Relaxed surfaces of CaMnO3 (Pnma)

Miller indices refer to the conventional cell with roughly a = 5.3 Å, b = 7.4 Å, c = 5.2 Å. A slab's termination, or an adsorbate's site, needn't be the most stable one. Unless it was free, the lattice is the bulk crystal's, which may come from another functional.

A (102) slab (20 Ca, 20 Mn and 60 O atoms), relaxed in r2SCAN with the first 39 atoms held:
100
Lattice="7.4199 0 0 0 11.7674 0 0 0 27.1479" pbc="T T F"
O 1.855 1.351 11.376
O 3.971 2.991 11.405
O 7.159 2.991 11.405
O 0.261 8.525 11.58
O 3.449 8.525 11.58
O 1.855 4.56 11.913
Ca 5.565 10.741 12.202
Mn 0 4.667 12.257
Mn 3.71 4.667 12.257
Ca 1.855 10.36 12.312
O 5.565 4.774 12.6
O 3.971 0.809 12.934
O 7.159 0.809 12.934
O 0.261 6.343 13.108
O 3.449 6.343 13.108
O 5.565 7.983 13.137
Ca 5.565 2.467 13.311
Mn 0 8.192 13.43
Mn 3.71 8.192 13.43
Ca 1.855 2.15 13.548
O 1.855 8.401 13.722
O 3.971 10.041 13.751
O 7.159 10.041 13.751
O 0.261 3.808 13.925
O 3.449 3.808 13.925
O 1.855 11.611 14.259
Ca 5.565 6.024 14.548
Mn 0 11.717 14.603
Mn 3.71 11.717 14.603
Ca 1.855 5.644 14.658
O 5.565 0.057 14.946
O 3.971 7.86 15.28
O 7.159 7.86 15.28
O 0.261 1.626 15.454
O 3.449 1.626 15.454
O 5.565 3.266 15.483
Ca 5.565 9.517 15.657
Mn 0 3.475 15.776
Mn 3.71 3.475 15.776
Ca 5.628 8.689 7.705
O 3.972 10.248 8.205
O 7.237 10.259 8.205
O 0.528 4.451 8.286
O 3.583 4.381 8.362
O 5.689 5.663 8.4
Mn 7.288 5.842 8.888
Ca 1.874 11.546 8.858
Ca 5.6 11.741 8.866
Mn 3.537 5.921 8.989
O 4.13 7.656 8.963
O 7.184 7.676 8.974
O 0.182 1.518 9.245
O 1.93 6.264 9.165
O 3.548 1.509 9.251
O 1.892 9.285 9.557
Ca 5.493 3.434 9.737
Ca 1.875 3.218 9.807
Mn 0.096 9.405 9.817
Mn 3.69 9.409 9.814
O 5.595 9.529 10.14
O 4.03 5.596 10.636
O 7.095 5.572 10.605
O 0.283 11.062 10.721
O 3.459 11.052 10.729
O 5.568 0.965 10.834
Mn 3.691 1.141 11.033
Mn 0.03 1.154 11.03
Ca 5.573 7.315 10.99
Ca 1.839 6.933 11.363
Ca 1.855 9.073 15.889
O 1.855 3.639 16.023
O 3.934 5.314 16.065
O 7.197 5.315 16.064
O 0.333 10.821 16.276
O 3.376 10.822 16.276
O 1.855 6.868 16.7
Ca 5.565 1.278 16.921
Mn 3.764 6.955 17.019
Mn 7.366 6.954 17.02
Ca 1.855 0.933 17.077
O 5.565 7.03 17.244
O 3.947 3.227 17.626
O 7.183 3.226 17.624
O 0.239 8.667 17.837
O 3.471 8.667 17.836
O 5.564 10.372 17.828
Ca 1.856 4.597 18.043
Mn 0.009 10.482 17.988
Mn 3.705 10.483 17.987
Ca 5.565 4.884 18.115
O 3.857 0.494 18.471
O 7.272 0.496 18.469
O 1.854 10.557 18.505
O 0.223 6.121 18.636
O 3.487 6.121 18.636
Ca 1.856 7.756 19.078
Mn 3.76 2.168 19.202
Mn 7.37 2.167 19.202
O 1.855 2.42 19.268
O 5.565 2.455 19.638

A (111) slab (16 Ca, 16 Mn and 48 O atoms), relaxed in r2SCAN with the first 31 atoms held:
80
Lattice="7.4305 0 0 3.6954 8.298 0 0 0 28.8356" pbc="T T F"
O 3.525 3.182 11.81
O 5.594 4.863 12.013
O 4.024 0.591 12.26
Mn 3.735 4.971 12.379
Mn 7.45 4.971 12.379
O 7.181 1.054 12.498
O 9.306 5.08 12.745
O 3.945 6.761 12.948
Ca 1.724 2.531 13.109
Ca 5.49 2.554 13.064
O 7.159 6.535 13.398
O 1.899 0.348 13.907
O 7.181 3.905 13.926
Mn 3.735 8.289 14.04
Mn 7.45 8.289 14.04
O 4.024 4.374 14.154
O 9.306 7.931 14.172
O 4.046 1.744 14.682
Ca 5.716 5.726 15.016
Ca 9.481 5.748 14.971
O 7.26 1.519 15.132
O 1.899 3.2 15.335
O 4.024 7.225 15.582
Mn 3.755 3.308 15.701
Mn 7.47 3.308 15.701
O 7.181 7.689 15.82
O 5.611 3.416 16.067
O 7.68 5.097 16.27
Ca 1.794 0.89 16.386
Ca 5.459 0.868 16.431
O 3.464 4.872 16.72
O 3.823 7.865 7.665
Ca 1.897 0.779 8.509
Ca 5.824 0.875 8.453
O 7.246 4.967 8.524
O 9.29 6.524 8.691
O 7.658 2.226 8.98
O 3.53 2.7 9.089
Mn 3.657 6.858 9.094
Mn 7.473 6.533 9.185
O 5.55 6.767 9.307
O 3.927 0.179 9.466
Ca 9.171 4.138 9.6
Ca 5.44 4.237 9.792
O 10.82 8.202 10.215
O 3.472 5.506 10.543
Mn 3.739 1.718 10.633
O 5.6 2.054 10.562
Mn 7.465 1.729 10.71
O 1.883 1.319 10.814
O 7.685 6.143 10.901
O 7.769 3.46 11.319
Ca 5.73 7.446 11.659
Ca 9.4 7.392 11.796
O 3.494 2.173 17.201
O 9.329 6.987 17.249
Mn 7.475 6.643 17.345
Mn 3.794 6.674 17.349
O 7.729 2.685 17.417
O 5.627 6.244 17.492
O 0.369 0.05 17.991
Ca 1.9 3.993 18.288
Ca 5.874 4.005 18.312
O 7.285 8.145 18.534
O 5.592 1.49 18.82
Mn 3.712 1.658 18.877
O 7.737 5.52 18.851
O 3.551 6.122 19.197
Mn 7.485 1.621 19.254
O 2.008 1.662 19.421
O 3.929 3.431 19.486
Ca 9.265 7.544 19.814
Ca 5.496 7.528 19.921
O 7.361 3.256 20.005
Mn 3.743 4.879 20.424
O 7.364 0.478 20.556
Mn 7.499 5.13 20.589
O 5.543 5.214 20.656
O 9.443 4.957 20.887
O 7.512 6.759 21.142
